Tetragonal BaMn2Bi2O from first principles

BaMn2Bi2O was modelled from BaMn2As2O (P4/mmm; itself a constructed crystal) by replacing As by Bi.

How was it computed?
The geometry is from PBEsol (our DFT code, 420 eV cutoff) under symmetry constraints. Single-point runs followed with AM05+U+SOC (VASP; U = 3.9 eV on Mn d).

Computing times, on virtual CPUs of a shared AMD EPYC server
Method | k-points | One run
PBEsol (our DFT code) | 7×7×2 | 56 s on 1 CPU
AM05+U+SOC (VASP) | 7×7×2 | not given
r2SCAN (VASP) | 7×7×2 | not given
HSE06 (VASP) | 4×4×1 | not given
PBEsol+DMFT (w2dynamics) | 10×10×4 | not given
One run is the wall time to compute the 12-atom cell from scratch, at fixed geometry with those k-points, plus any analysis of its bands, orbitals and charges, which differs between methods. DMFT's k-points and times are for primitive cells, which can have fewer atoms, and one run covers its bands and all the iterations of its loop.

The cell's proportions changed by 37% as it relaxed. A machine-learned potential finds that this structure, once disturbed, distorts and gains at least 72 meV per atom. The formation energy's elemental references include antiferromagnetic fcc Mn. The density of states is a broadened average over interpolated bands, and can be 20% or more from the value at the Fermi level itself. Bulk BaMn2Bi2O was computed with one antiparallel order, which can lower its symmetry. At its relaxed geometry under PBEsol, the parallel order ends about 120 meV per magnetic atom higher, and no other order was tried.

Where are the atoms?
data_BaMn2Bi2O
_symmetry_space_group_name_H-M 'P4/mmm'
_symmetry_Int_Tables_number 123
_cell_length_a 3.952
_cell_length_b 3.952
_cell_length_c 8.727
_cell_angle_alpha 90
_cell_angle_beta 90
_cell_angle_gamma 90
loop_
_atom_site_label
_atom_site_fract_x
_atom_site_fract_y
_atom_site_fract_z
O1 0 0 0.5
Mn1 0 0.5 0.5
Bi1 0.5 0.5 0.2589
Ba1 0 0 0

What is known of its stability?
At 0 K, PBEsol finds no imaginary vibration at the zone centre.

What does the calculation predict?
Formation energy (eV/atom): PBEsol gives −0.621
Volume per atom (Å³): PBEsol gives 22.71
Bulk modulus (GPa): PBEsol gives 57
Density of states within 0.4 eV of E_F (states/eV per atom): PBEsol gives 0.54, AM05+U+SOC gives 0.45

It has no band gap in PBEsol, and the states at the Fermi level are mainly Mn d and Bi p. r2SCAN in the program VASP disagrees on the volume per atom, giving 24.45 Å³. r2SCAN in our DFT code has no result, as it relaxes the parent to another structure. MS1 in the program VASP has no result, as it relaxes the parent to another structure. Dynamical mean-field theory (PBEsol+DMFT in w2dynamics; U = 6.8 eV and J = 0.76 eV on Mn d; a static U of 8 eV on O p) describes the paramagnet at 600 K. Such results depend on U and J, and some true Mott insulators stay metals. The paramagnet is a bad metal, in which d electrons of Mn scatter too strongly to form quasiparticles, so it has no mass enhancement. It has unscreened d moments of up to 3.7 μB.